Relaxed crystal structures

SrLaInO4 (Pnma), relaxed in r2SCAN:
{"group": "Pnma", "cell": {"a": 9.8, "b": 3.465, "c": 12.218}, "sites": [["Sr", "4c", 0.7395, 0.25, 0.6509], ["In", "4c", 0.4439, 0.25, 0.1101], ["La", "4c", 0.3917, 0.25, 0.6076], ["O", "4c", 0.2464, 0.25, 0.1892], ["O", "4c", 0.1323, 0.25, 0.4925], ["O", "4c", 0.4886, 0.25, 0.7959], ["O", "4c", 0.4345, 0.25, 0.4164]]}

SrLa3MgAlO8 (Amm2), relaxed in r2SCAN:
{"group": "Amm2", "cell": {"a": 5.396, "b": 5.415, "c": 12.601}, "sites": [["Sr", "2a", 0, 0, 0], ["La", "2a", 0, 0, 0.2799], ["La", "2b", 0.5, 0, 0.5041], ["La", "2b", 0.5, 0, 0.7825], ["Mg", "2b", 0.5, 0, 0.1374], ["Al", "2a", 0, 0, 0.6434], ["O", "2a", 0, 0, 0.4734], ["O", "2a", 0, 0, 0.8037], ["O", "2b", 0.5, 0, 0.3171], ["O", "2b", 0.5, 0, 0.968], ["O", "8f", 0.2435, 0.2397, 0.6443]]}

BaLa3MgAlO8 (Amm2), relaxed in r2SCAN:
{"group": "Amm2", "cell": {"a": 5.432, "b": 5.475, "c": 12.821}, "sites": [["Ba", "2a", 0, 0, 0], ["La", "2a", 0, 0, 0.2821], ["La", "2b", 0.5, 0, 0.5068], ["La", "2b", 0.5, 0, 0.7842], ["Mg", "2b", 0.5, 0, 0.1414], ["Al", "2a", 0, 0, 0.6524], ["O", "2a", 0, 0, 0.4697], ["O", "2a", 0, 0, 0.8009], ["O", "2b", 0.5, 0, 0.321], ["O", "2b", 0.5, 0, 0.9699], ["O", "8f", 0.2462, 0.2362, 0.649]]}
